Relaxed point defects in ZrSbIr (F-43m)

Each is one defect in a periodic cell, named by the atoms that it adds and removes. Nearby atoms may have rearranged, and its site needn't be the most stable one. Unless it was free, the lattice is the bulk crystal's, which may come from another functional.

Zr in place of one Sb atom (Ir16Sb15Zr17, charge -4, atomic moments summing to 0.7 μB), relaxed in r2SCAN+rVV10:
48
Lattice="-6.3112 6.3112 -6.3112 6.3112 6.3112 -6.3112 -6.3112 -6.3112 -6.3112" pbc="T T T"
Ir -4.736 4.732 -14.203
Sb -9.489 0.007 -12.62
Zr -6.344 0.02 -12.606
Sb -6.311 3.171 -12.629
Zr -3.157 3.155 -12.634
Zr -6.281 6.332 -12.648
Sb -3.136 6.318 -12.632
Ir 1.511 1.543 -11.084
Ir -4.719 1.573 -11.054
Ir -1.594 4.738 -11.054
Ir -7.824 4.769 -11.084
Sb -6.31 -0.002 -9.456
Zr -3.157 -0.007 -9.472
Sb -0.004 -0.003 -9.485
Zr -9.467 0.067 -9.472
Zr -6.326 3.155 -9.472
Sb -3.157 3.156 -9.469
Zr 0.013 3.156 -9.471
Zr -3.156 6.317 -9.472
Sb -0.003 6.316 -9.456
Zr -0.001 9.466 -9.471
Ir -4.736 -1.577 -7.895
Ir -7.824 1.543 -7.857
Ir -1.594 1.572 -7.889
Ir -4.72 4.738 -7.889
Ir 1.511 4.769 -7.858
Ir -1.578 7.887 -7.895
Zr 3.154 3.155 -6.381
Sb -6.315 -3.169 -6.319
Zr -6.28 -0.022 -6.295
Sb -3.136 -0.005 -6.308
Sb -6.309 3.142 -6.311
Zr -3.156 3.155 -6.31
Sb -0.003 3.171 -6.313
Sb 3.134 6.306 -6.321
Zr 6.278 6.289 -6.338
Zr -3.156 -3.156 -6.249
Ir -4.735 1.579 -4.74
Ir 1.575 1.576 -4.737
Ir -1.578 4.732 -4.74
Ir 4.734 4.734 -4.737
Zr -3.157 -3.155 -3.159
Zr -3.157 -0.066 -3.16
Sb 0.002 0.005 -3.174
Sb -3.156 3.156 -3.158
Zr -0.001 3.156 -3.161
Sb 3.155 3.156 -3.159
Ir -1.577 1.578 -1.581

Ir in place of one Zr atom (Ir17Sb16Zr15, charge -1, atomic moments summing to 1.8 μB), relaxed in r2SCAN+rVV10:
48
Lattice="-6.3112 6.3112 -6.3112 6.3112 6.3112 -6.3112 -6.3112 -6.3112 -6.3112" pbc="T T T"
Ir -4.725 4.718 -14.215
Ir -12.596 -0.011 -12.608
Zr -9.473 3.138 -12.636
Zr -3.15 3.142 -12.608
Sb -0.007 3.138 -12.628
Sb -6.313 3.155 -12.63
Zr -6.311 6.307 -12.63
Sb -3.158 6.308 -12.629
Zr -3.149 9.472 -12.642
Ir -4.737 1.577 -11.046
Ir -7.896 4.723 -11.049
Ir -1.587 4.728 -11.042
Ir -4.727 7.894 -11.044
Zr -9.477 -0.007 -9.488
Sb -6.314 -0.005 -9.469
Zr -3.149 0.009 -9.482
Sb -0.007 0 -9.5
Sb -9.478 3.141 -9.485
Zr -0.013 3.144 -9.48
Zr -6.323 3.161 -9.462
Sb -3.167 3.167 -9.454
Zr -3.167 6.314 -9.457
Sb -0.001 6.31 -9.472
Zr 0.001 9.478 -9.489
Ir -4.726 -1.589 -7.905
Ir -7.898 1.572 -7.903
Ir -1.587 1.581 -7.893
Ir -4.728 4.731 -7.899
Ir 1.573 4.728 -7.896
Ir -1.573 7.893 -7.904
Ir 4.746 7.84 -7.839
Zr -6.311 -0.002 -6.316
Sb -3.156 -0.003 -6.315
Sb -6.317 3.177 -6.316
Zr -3.165 3.165 -6.31
Sb -0.002 3.151 -6.314
Sb -3.186 6.31 -6.317
Zr -0.012 6.308 -6.315
Sb 3.159 6.31 -6.317
Ir 4.717 4.76 -4.775
Ir -4.726 -4.722 -4.744
Ir -4.723 1.58 -4.725
Ir -1.576 4.719 -4.728
Sb 3.173 3.172 -3.181
Zr -3.146 -0.021 -3.147
Sb -0.007 -0.001 -3.14
Sb -3.133 3.128 -3.133
Zr 0.01 3.134 -3.145

Ir in place of one Zr atom (Ir17Sb16Zr15, charge -2, atomic moments summing to 2.6 μB), loosely relaxed in r2SCAN+rVV10:
48
Lattice="-6.3112 6.3112 -6.3112 6.3112 6.3112 -6.3112 -6.3112 -6.3112 -6.3112" pbc="T T T"
Ir -7.956 4.662 -17.283
Sb -6.297 6.32 -15.907
Zr -6.332 3.16 -15.767
Ir -4.746 4.734 -14.209
Ir -1.57 7.874 -14.189
Zr -6.308 6.311 -12.665
Sb -9.598 0.008 -12.61
Sb -3.198 -0.008 -12.594
Zr -9.465 3.149 -12.615
Sb -6.316 3.153 -12.625
Zr -3.152 3.159 -12.645
Sb -3.155 6.308 -12.624
Zr -3.149 9.47 -12.627
Ir -1.571 4.722 -11.064
Ir -4.731 7.888 -11.052
Ir -4.746 1.577 -11.042
Ir -10.942 1.677 -10.946
Sb -9.49 -3.129 -9.491
Zr -6.334 -3.149 -9.462
Zr -9.468 0.009 -9.469
Sb -6.318 -0.001 -9.466
Zr -3.15 -0.027 -9.453
Sb -3.135 3.128 -9.492
Zr -6.324 3.16 -9.461
Zr 0.008 3.15 -9.469
Sb -6.287 6.305 -9.504
Zr -3.139 6.285 -9.46
Sb 0.002 6.31 -9.472
Sb 3.181 3.184 -9.438
Sb -3.18 9.439 -9.444
Ir -4.667 4.663 -7.958
Ir -7.942 -4.664 -7.941
Ir -4.75 -1.591 -7.884
Ir -1.573 1.561 -7.899
Ir 1.557 4.744 -7.881
Ir -1.584 7.87 -7.887
Ir 5.67 5.774 -6.942
Sb -6.293 -3.27 -6.294
Zr -6.31 -0.032 -6.314
Sb -3.156 -0.002 -6.314
Sb -6.304 3.146 -6.304
Zr -3.146 3.161 -6.335
Sb -0.003 3.153 -6.314
Zr -0.042 6.306 -6.315
Ir -1.57 -1.565 -4.753
Ir -4.727 1.569 -4.731
Ir -1.584 4.734 -4.748
Zr -3.148 -0.005 -3.149

Ir in place of one Sb atom (Ir17Sb15Zr16, charge -2, atomic moments summing to 1.6 μB), relaxed in r2SCAN+rVV10:
48
Lattice="-6.3112 6.3112 -6.3112 6.3112 6.3112 -6.3112 -6.3112 -6.3112 -6.3112" pbc="T T T"
Zr -3.168 6.432 -15.768
Ir -7.898 1.588 -14.19
Ir -4.723 4.744 -14.214
Zr -3.164 9.456 -12.746
Zr -6.326 0.017 -12.61
Sb -6.305 3.17 -12.634
Zr -3.157 3.154 -12.629
Zr -6.288 6.33 -12.647
Sb -3.137 6.308 -12.62
Ir 1.51 1.536 -11.092
Ir -7.831 4.772 -11.086
Ir -4.722 7.899 -11.062
Ir -1.588 11.033 -11.065
Ir -7.899 -1.563 -11.039
Ir -4.736 1.58 -11.047
Ir -1.576 4.722 -11.039
Sb -6.305 -0.008 -9.457
Zr -3.157 -0.003 -9.473
Sb -0.014 -0.012 -9.479
Ir -9.437 3.148 -9.479
Zr -6.397 3.158 -9.467
Sb -3.161 3.156 -9.469
Zr 0.074 3.155 -9.472
Zr -3.157 6.313 -9.47
Sb -0.013 6.324 -9.465
Zr -0.001 9.466 -9.471
Ir -4.723 -1.587 -7.883
Ir -7.831 1.54 -7.855
Ir -1.576 1.588 -7.904
Ir -4.734 4.732 -7.895
Ir 1.508 4.779 -7.848
Sb -6.326 -3.163 -6.328
Zr -6.288 -0.02 -6.297
Sb -3.137 0.007 -6.319
Sb -6.303 3.141 -6.304
Zr -3.156 3.157 -6.314
Sb -0.013 3.162 -6.303
Zr -6.328 6.292 -6.335
Sb -3.167 6.312 -6.315
Sb 3.145 6.313 -6.315
Zr -3.168 -3.141 -6.195
Ir -4.722 1.565 -4.728
Zr -3.164 -0.119 -3.171
Sb 0.008 0.012 -3.174
Sb -3.155 3.156 -3.158
Zr -0.001 3.156 -3.161
Sb 3.156 3.156 -3.159
Ir -1.588 1.562 -1.594

Ir in place of one Sb atom (Ir17Sb15Zr16, charge -5, atomic moments summing to 0.8 μB), relaxed in r2SCAN+rVV10:
48
Lattice="-6.3112 6.3112 -6.3112 6.3112 6.3112 -6.3112 -6.3112 -6.3112 -6.3112" pbc="T T T"
Ir -7.902 1.586 -14.196
Ir -4.716 4.756 -14.223
Zr -3.134 9.482 -12.832
Zr -6.37 0.048 -12.577
Sb -3.195 0.004 -12.621
Sb -6.297 3.184 -12.64
Zr -3.16 3.155 -12.628
Sb -3.125 6.309 -12.621
Zr -9.442 3.138 -12.427
Ir -7.772 4.84 -11.164
Ir 1.457 1.493 -11.144
Ir -7.904 -1.564 -11.037
Ir -4.748 1.592 -11.034
Ir -1.577 4.722 -11.037
Zr -3.16 0 -9.472
Sb -0.007 -0.006 -9.5
Zr -9.443 0.221 -9.487
Zr -6.523 3.155 -9.472
Sb -3.167 3.156 -9.47
Zr 0.147 3.155 -9.469
Ir 3.129 3.153 -9.477
Zr -3.159 6.31 -9.471
Zr 0.005 9.466 -9.471
Sb -6.301 -0.008 -9.44
Sb -0.005 6.318 -9.441
Ir -4.718 -1.594 -7.876
Ir -1.578 1.588 -7.905
Ir -4.748 4.718 -7.909
Ir -7.771 1.472 -7.777
Ir 1.458 4.821 -7.797
Zr 0.054 0.053 -6.37
Zr 6.253 6.264 -6.365
Sb -6.322 -3.181 -6.327
Zr -6.257 -0.054 -6.261
Sb -3.126 0.005 -6.319
Sb -6.297 3.128 -6.299
Zr -3.159 3.156 -6.315
Sb -0.009 3.183 -6.303
Sb -3.195 6.309 -6.318
Ir 1.594 1.594 -4.757
Ir -4.715 1.554 -4.719
Ir 4.719 4.723 -4.75
Sb 0.011 0.012 -3.19
Sb -3.154 3.157 -3.158
Zr 0.001 3.155 -3.161
Sb 3.158 3.156 -3.159
Zr -3.132 -0.221 -3.143
Ir -1.594 1.562 -1.595

Sb in place of one Ir atom (Ir15Sb17Zr16, charge +2), relaxed in r2SCAN+rVV10:
48
Lattice="-6.3112 6.3112 -6.3112 6.3112 6.3112 -6.3112 -6.3112 -6.3112 -6.3112" pbc="T T T"
Zr -6.295 3.153 -15.753
Sb -3.174 3.214 -15.766
Zr -3.312 6.469 -15.734
Sb -3.083 9.527 -15.594
Ir -4.706 4.712 -14.122
Ir -1.553 7.866 -14.117
Zr -6.281 0.028 -12.592
Sb -3.183 0.017 -12.588
Sb -6.289 3.142 -12.589
Zr -3.181 3.128 -12.593
Zr -6.321 6.299 -12.562
Sb -3.137 6.296 -12.608
Zr 0.029 6.335 -12.587
Sb 0.016 9.437 -12.587
Sb -11.075 1.542 -11.559
Ir -1.568 -1.567 -11.02
Ir -7.939 -1.518 -11.044
Ir -4.732 1.577 -11.007
Ir -7.891 4.725 -11.025
Ir -1.521 4.676 -11.042
Ir -4.73 7.891 -11.046
Ir 1.58 7.889 -11.006
Sb -6.36 0.018 -9.451
Sb -3.099 3.136 -9.452
Sb -6.3 6.321 -9.506
Zr -3.129 6.289 -9.542
Sb 0.021 6.26 -9.452
Zr -3.162 0.013 -9.435
Zr 0.161 2.999 -9.427
Zr -6.3 3.141 -9.438
Zr 3.144 6.314 -9.446
Sb -0.07 -0.062 -9.263
Ir -4.735 -1.562 -7.914
Ir -4.722 4.708 -7.924
Ir -1.556 7.888 -7.922
Ir -1.6 1.6 -7.803
Ir 1.556 4.752 -7.816
Sb -6.478 -2.99 -6.527
Zr -3.016 -3.011 -6.478
Zr -6.484 6.131 -6.52
Sb -2.983 6.144 -6.527
Sb -3.166 0.021 -6.276
Zr -3.178 3.13 -6.278
Sb -0.014 3.174 -6.298
Zr 3.17 3.169 -6.253
Zr -0.022 3.179 -3.23
Sb 3.15 3.15 -3.185
Ir -1.604 1.585 -1.62

Sb in place of one Ir atom (Ir15Sb17Zr16, charge -2), loosely relaxed in r2SCAN+rVV10:
48
Lattice="-6.3112 6.3112 -6.3112 6.3112 6.3112 -6.3112 -6.3112 -6.3112 -6.3112" pbc="T T T"
Zr -6.19 6.408 -18.774
Zr -3.327 6.42 -15.901
Sb -3.186 3.175 -15.767
Ir -4.766 4.687 -14.16
Ir -1.564 7.867 -14.134
Sb -0.226 3.251 -12.718
Sb -3.133 -0.008 -12.598
Sb -6.257 3.111 -12.582
Zr -3.21 3.143 -12.614
Zr -6.324 6.295 -12.603
Sb -3.185 6.301 -12.647
Zr -0.036 6.311 -12.61
Sb -0.014 9.485 -12.601
Sb -10.625 1.955 -11.435
Ir -4.748 1.54 -11.014
Ir -1.641 4.749 -11.03
Ir 1.547 7.87 -11.022
Zr 0.123 2.986 -9.578
Sb -6.393 -0.008 -9.461
Zr -3.181 -0.021 -9.452
Sb -3.133 3.128 -9.461
Sb -0.003 6.234 -9.465
Zr -3.171 6.277 -9.479
Zr -0.012 9.442 -9.457
Sb -0.07 -0.067 -9.398
Zr -6.314 3.136 -9.442
Zr 3.14 6.317 -9.438
Sb 3.269 3.277 -9.237
Ir -4.783 -1.548 -7.925
Ir -1.625 1.546 -7.85
Ir -4.76 4.66 -7.916
Ir -1.54 7.852 -7.938
Ir 4.67 7.871 -7.908
Ir 1.557 4.756 -7.822
Zr -2.839 -2.83 -6.639
Sb -3.033 6.073 -6.441
Sb -3.2 0.052 -6.273
Zr -3.168 3.097 -6.307
Sb -0.011 3.13 -6.335
Zr 3.144 3.148 -6.258
Zr 0.001 6.278 -6.299
Ir -1.539 -1.534 -4.699
Ir 1.548 1.548 -4.721
Ir -1.561 4.657 -4.712
Ir 4.689 4.69 -4.705
Zr -0.034 3.136 -3.16
Sb 3.112 3.114 -3.212
Sb -0.004 -0.004 -3.083

Sb in place of one Ir atom (Ir15Sb17Zr16, charge -4), loosely relaxed in r2SCAN+rVV10:
48
Lattice="-6.3112 6.3112 -6.3112 6.3112 6.3112 -6.3112 -6.3112 -6.3112 -6.3112" pbc="T T T"
Sb -9.465 3.146 -15.713
Sb -6.415 6.093 -15.559
Ir -4.727 4.655 -14.125
Sb -3.154 6.319 -12.696
Zr -6.322 0.015 -12.601
Sb -3.116 0.029 -12.59
Sb -6.339 3.137 -12.605
Zr -3.155 3.152 -12.623
Zr -6.294 6.291 -12.577
Zr -3.128 9.469 -12.619
Zr -9.563 2.926 -12.403
Sb 0.914 1.626 -11.107
Ir -4.712 1.57 -11.042
Ir -7.833 4.77 -11.043
Ir -1.595 4.804 -11.044
Ir -4.7 7.883 -11.046
Ir -1.593 10.969 -11.043
Zr -9.633 0.253 -9.731
Sb -9.465 -3.086 -9.475
Sb -6.352 0.01 -9.478
Zr -3.141 -0.009 -9.461
Zr -6.322 3.131 -9.486
Sb -3.113 3.12 -9.5
Sb -6.282 6.307 -9.494
Zr -3.128 6.303 -9.473
Sb 0.03 6.334 -9.465
Zr 0.018 9.418 -9.451
Sb 3.173 3.207 -9.411
Zr -0.036 3.309 -9.293
Ir -4.723 -1.517 -7.954
Ir -4.718 4.624 -7.995
Ir -1.52 7.885 -7.932
Ir -7.833 1.583 -7.849
Ir -1.594 1.571 -7.817
Ir 1.594 4.833 -7.786
Sb -6.474 -2.898 -6.568
Zr -6.355 6.126 -6.477
Sb -3.136 6.247 -6.369
Sb -3.154 -0.068 -6.302
Zr -6.295 0.054 -6.323
Sb -6.281 3.124 -6.312
Zr -3.127 3.146 -6.317
Sb 0.031 3.154 -6.283
Ir -4.699 1.575 -4.734
Ir -1.52 4.687 -4.74
Zr -3.129 -0.001 -3.151
Zr 0.018 3.162 -3.212
Ir -1.594 1.572 -1.651

Sb in place of one Ir atom (Ir15Sb17Zr16, charge -6), loosely relaxed in r2SCAN+rVV10:
48
Lattice="-6.3112 6.3112 -6.3112 6.3112 6.3112 -6.3112 -6.3112 -6.3112 -6.3112" pbc="T T T"
Zr -3.43 6.45 -15.925
Sb -9.46 3.15 -15.73
Sb -6.404 6.048 -15.512
Ir -1.536 7.906 -14.156
Ir -4.721 4.574 -14.045
Sb -3.151 6.31 -12.675
Zr -6.327 0.011 -12.609
Sb -3.098 0.031 -12.585
Sb -6.38 3.114 -12.582
Zr -3.119 3.132 -12.602
Zr -6.303 6.264 -12.564
Zr -3.129 9.473 -12.63
Sb 1.036 1.61 -11.088
Ir -1.578 10.967 -11.055
Ir -4.721 1.573 -11.045
Ir -7.848 4.773 -11.031
Ir -1.584 4.798 -11.028
Ir -4.707 7.882 -11.045
Sb -9.461 -3.102 -9.468
Sb -6.386 0.036 -9.504
Zr -3.108 0.016 -9.486
Zr -6.33 3.139 -9.482
Sb -3.096 3.117 -9.5
Sb 3.154 3.162 -9.459
Sb -6.281 6.312 -9.487
Zr -3.129 6.298 -9.463
Sb 0.032 6.325 -9.471
Zr 0.01 9.405 -9.425
Zr 0.007 3.293 -9.313
Ir -4.704 -1.421 -8.05
Ir -4.709 4.619 -8.003
Ir -1.53 7.871 -7.934
Ir -1.579 1.583 -7.815
Ir 1.607 4.841 -7.78
Sb -6.445 -2.854 -6.612
Zr -6.312 6.149 -6.458
Zr -6.307 0.058 -6.359
Sb -3.151 -0.047 -6.308
Sb -6.278 3.13 -6.309
Zr -3.129 3.157 -6.321
Sb 0.035 3.15 -6.292
Sb -3.152 6.292 -6.328
Zr -3.378 -3.27 -6.204
Ir -1.53 4.682 -4.754
Ir -4.707 1.575 -4.734
Zr 0.007 3.196 -3.218
Zr -3.13 -0.01 -3.147
Ir -1.582 1.556 -1.646

Sb in place of one Ir atom (Ir15Sb17Zr16, charge -1, atomic moments summing to 0.6 μB), loosely relaxed in r2SCAN+rVV10:
48
Lattice="-6.3112 6.3112 -6.3112 6.3112 6.3112 -6.3112 -6.3112 -6.3112 -6.3112" pbc="T T T"
Zr -6.241 6.317 -18.837
Zr -3.33 6.448 -15.932
Sb -3.162 3.172 -15.767
Sb -6.383 6.227 -15.696
Sb -3.025 9.492 -15.615
Ir -4.739 4.693 -14.17
Ir -1.536 7.866 -14.13
Zr -9.189 3.412 -12.885
Sb -0.325 3.405 -12.884
Sb -6.258 3.111 -12.586
Zr -3.22 3.135 -12.61
Zr -6.309 6.281 -12.597
Sb -3.162 6.297 -12.647
Zr -0.011 6.341 -12.603
Zr -3.146 9.443 -12.585
Sb 0.008 9.467 -12.589
Ir -4.732 1.539 -11.02
Ir -1.627 4.746 -11
Ir -7.841 4.75 -11.01
Ir -4.739 7.85 -11.033
Ir 1.571 7.868 -11.014
Ir -1.608 10.985 -11.03
Sb -6.377 -0.008 -9.464
Zr -3.164 -0.023 -9.454
Sb -3.142 3.126 -9.451
Zr 0.033 3.083 -9.455
Sb 0.012 6.259 -9.464
Sb -3.178 9.423 -9.51
Zr -6.285 3.139 -9.431
Sb -6.298 6.301 -9.411
Zr -3.157 6.277 -9.446
Zr 3.157 6.283 -9.443
Zr 0.002 9.434 -9.446
Ir -4.728 -1.539 -7.939
Ir -4.742 4.68 -7.884
Ir 1.569 4.717 -7.852
Ir -1.536 7.847 -7.912
Ir 4.686 7.836 -7.91
Ir -1.614 1.553 -7.834
Sb -3.179 0.035 -6.272
Zr -3.147 3.11 -6.293
Sb 0.009 3.115 -6.313
Sb -3.043 6.146 -6.339
Zr 0.021 6.265 -6.304
Sb 3.177 6.29 -6.293
Sb -4.714 -4.219 -5.186
Ir -1.536 4.654 -4.717
Zr -0.01 3.127 -3.196

Sb in place of one Ir atom (Ir15Sb17Zr16, charge -3, atomic moments summing to 2 μB), loosely relaxed in r2SCAN+rVV10:
48
Lattice="-6.3112 6.3112 -6.3112 6.3112 6.3112 -6.3112 -6.3112 -6.3112 -6.3112" pbc="T T T"
Zr -3.312 6.448 -15.922
Sb -9.461 3.148 -15.732
Sb -6.416 6.09 -15.558
Ir -4.718 4.632 -14.103
Sb -3.153 6.312 -12.673
Sb -3.146 0.019 -12.599
Sb -6.352 3.128 -12.597
Zr -3.159 3.147 -12.618
Zr -6.302 6.282 -12.58
Zr -3.133 9.466 -12.621
Zr -9.57 3.046 -12.519
Sb 1.037 1.628 -11.11
Ir -1.596 10.982 -11.06
Ir -4.728 1.571 -11.042
Ir -7.841 4.767 -11.042
Ir -1.604 4.791 -11.019
Ir -4.706 7.883 -11.046
Sb -9.463 -3.105 -9.47
Sb -6.361 0.017 -9.486
Zr -3.144 -0.002 -9.469
Sb -3.143 3.128 -9.488
Zr -6.302 3.153 -9.464
Sb -6.281 6.317 -9.489
Zr -3.135 6.306 -9.466
Sb 0.032 6.327 -9.475
Sb -9.393 3.193 -9.42
Zr 0.01 9.42 -9.443
Zr -0.083 3.285 -9.325
Ir -4.705 -1.489 -7.982
Ir -4.715 4.667 -7.952
Ir -1.526 7.882 -7.928
Ir -7.84 1.582 -7.848
Ir -1.596 1.588 -7.831
Ir 1.598 4.793 -7.826
Sb -6.484 -2.891 -6.579
Zr -6.404 6.16 -6.454
Sb -3.073 6.26 -6.352
Zr -6.305 0.047 -6.334
Sb -3.151 -0.045 -6.306
Sb -6.279 3.131 -6.301
Zr -3.132 3.149 -6.314
Sb 0.034 3.142 -6.292
Zr 0.011 6.304 -6.312
Ir -4.707 1.574 -4.734
Ir -1.525 4.685 -4.742
Zr -3.137 -0.005 -3.155
Zr 0.009 3.173 -3.208
Ir -1.604 1.548 -1.642

Sb in place of one Ir atom (Ir15Sb17Zr16, charge -5, atomic moments summing to 0.7 μB), loosely relaxed in r2SCAN+rVV10:
48
Lattice="-6.3112 6.3112 -6.3112 6.3112 6.3112 -6.3112 -6.3112 -6.3112 -6.3112" pbc="T T T"
Zr -3.379 6.499 -15.973
Sb -9.463 3.146 -15.724
Sb -6.405 6.085 -15.55
Ir -4.729 4.616 -14.086
Sb -3.153 6.315 -12.685
Zr -6.323 0.009 -12.607
Sb -3.108 0.03 -12.588
Sb -6.361 3.124 -12.594
Zr -3.143 3.143 -12.614
Zr -6.299 6.278 -12.573
Zr -3.129 9.47 -12.624
Zr -9.614 3 -12.475
Sb 0.993 1.633 -11.111
Ir -4.72 1.57 -11.042
Ir -7.837 4.774 -11.035
Ir -1.594 4.8 -11.035
Ir -4.706 7.881 -11.045
Ir -1.588 10.967 -11.048
Sb -9.464 -3.094 -9.472
Sb -6.373 0.022 -9.491
Zr -3.129 0.001 -9.472
Zr -6.324 3.136 -9.481
Sb -3.106 3.118 -9.499
Sb -6.282 6.31 -9.487
Zr -3.13 6.299 -9.466
Sb 0.032 6.326 -9.469
Sb 3.17 3.182 -9.434
Zr 0.014 9.413 -9.439
Zr -0.015 3.296 -9.302
Ir -4.716 -1.472 -7.999
Ir -4.712 4.623 -7.996
Ir -1.523 7.876 -7.936
Ir -7.837 1.59 -7.843
Ir -1.59 1.576 -7.815
Ir 1.602 4.834 -7.784
Sb -6.468 -2.88 -6.587
Zr -6.332 6.137 -6.461
Sb -3.153 -0.055 -6.304
Zr -6.302 0.054 -6.339
Sb -6.279 3.128 -6.308
Sb 0.034 3.15 -6.289
Zr -3.128 3.152 -6.319
Sb -3.139 6.272 -6.343
Ir -4.706 1.575 -4.733
Ir -1.522 4.68 -4.749
Zr 0.012 3.178 -3.215
Zr -3.131 -0.007 -3.148
Ir -1.592 1.563 -1.649

One interstitial Zr atom (Ir36Sb36Zr37, charge +4), relaxed in r2SCAN+rVV10:
109
Lattice="0 -6.3112 12.6224 12.6224 0 6.3112 -6.3112 12.6224 0" pbc="T T T"
Sb -3.158 6.31 0.027
Ir 1.573 1.584 1.577
Ir -1.571 4.735 1.578
Sb 0 0 3.126
Zr 3.165 0.002 3.148
Zr 0.002 3.153 3.134
Sb 3.158 3.152 3.149
Zr -3.154 6.319 3.159
Sb -0.011 6.316 3.163
Zr 3.148 6.313 3.155
Sb -3.147 9.459 3.158
Zr 0 9.47 3.167
Sb -0.001 12.619 3.157
Ir 1.594 -1.586 4.724
Ir 4.733 1.584 4.735
Ir 1.596 4.754 4.716
Ir -1.573 7.891 4.748
Ir 4.732 7.891 4.73
Ir 1.578 11.047 4.733
Ir -1.575 1.582 4.785
Zr 0.097 -0.09 6.22
Sb 0.068 3.235 6.239
Sb 3.187 0.005 6.31
Zr 6.325 0.002 6.309
Sb 9.47 -0.004 6.296
Sb 6.313 3.144 6.317
Zr 9.473 3.146 6.308
Zr 3.177 3.153 6.314
Sb -3.156 6.338 6.317
Zr 0.002 6.338 6.32
Sb 3.157 6.317 6.318
Zr 6.304 6.311 6.316
Zr -3.143 9.471 6.318
Sb 0.002 9.48 6.315
Zr 3.155 9.469 6.31
Sb 6.303 9.46 6.313
Ir 4.736 -1.563 7.896
Zr -1.578 1.571 7.888
Ir 1.526 1.58 7.889
Ir 7.904 1.577 7.89
Ir -1.578 4.688 7.894
Ir 4.732 4.729 7.886
Ir -4.733 7.891 7.897
Ir 1.576 7.894 7.889
Ir 7.894 7.893 7.887
Ir 4.732 11.05 7.888
Zr 9.477 0.002 9.442
Sb 9.472 3.154 9.441
Zr -0.002 -3.18 9.462
Sb 3.16 -3.148 9.461
Zr 6.313 -3.147 9.467
Sb 0.071 -0.075 9.541
Zr 3.178 0.006 9.465
Sb 6.319 0.009 9.46
Sb -3.232 3.23 9.536
Sb 3.179 3.154 9.466
Zr 6.314 3.155 9.46
Zr -3.153 6.335 9.469
Sb -0.004 6.344 9.466
Zr 3.161 6.319 9.468
Sb 6.302 6.317 9.458
Sb 3.161 9.463 9.459
Zr 6.313 9.463 9.46
Zr 0.088 3.25 9.559
Ir 7.871 -1.594 11.026
Ir -1.581 1.577 10.992
Ir 4.733 1.572 11.045
Ir 7.878 4.747 11.033
Ir -1.583 7.894 11.041
Ir 4.733 7.893 11.049
Ir 1.595 -1.594 11.063
Ir 1.588 4.749 11.06
Ir -4.753 4.752 11.062
Sb 9.394 -0.077 12.547
Zr 9.378 3.249 12.535
Sb -0.007 -3.163 12.615
Zr 3.156 -3.156 12.624
Sb 6.304 -3.159 12.626
Zr 9.469 -3.181 12.624
Zr -0.005 0.002 12.644
Sb 3.146 0.004 12.627
Zr 6.289 0 12.627
Sb 6.283 3.149 12.622
Zr -3.154 3.153 12.643
Zr 3.151 3.152 12.633
Sb -3.153 6.316 12.625
Zr -0.002 6.32 12.631
Sb 3.16 6.308 12.632
Zr 6.305 6.31 12.624
Sb 6.311 9.44 12.622
Sb -0.009 3.153 12.651
Ir 7.889 -4.731 14.198
Ir 4.732 -1.571 14.194
Ir 11.047 -1.527 14.2
Ir 1.566 1.574 14.201
Ir 7.939 1.578 14.199
Ir -1.582 4.732 14.199
Ir 4.734 4.721 14.204
Zr 6.304 -3.163 15.776
Sb 9.466 -3.187 15.771
Sb 6.28 -0.003 15.776
Sb 3.14 3.15 15.78
Zr 6.286 3.146 15.777
Zr 3.153 6.3 15.777
Sb 6.304 6.301 15.768
Zr 9.374 -0.093 15.87
Ir 11.051 -4.733 17.344
Ir 7.879 -1.59 17.367
Zr 6.31 6.311 18.927
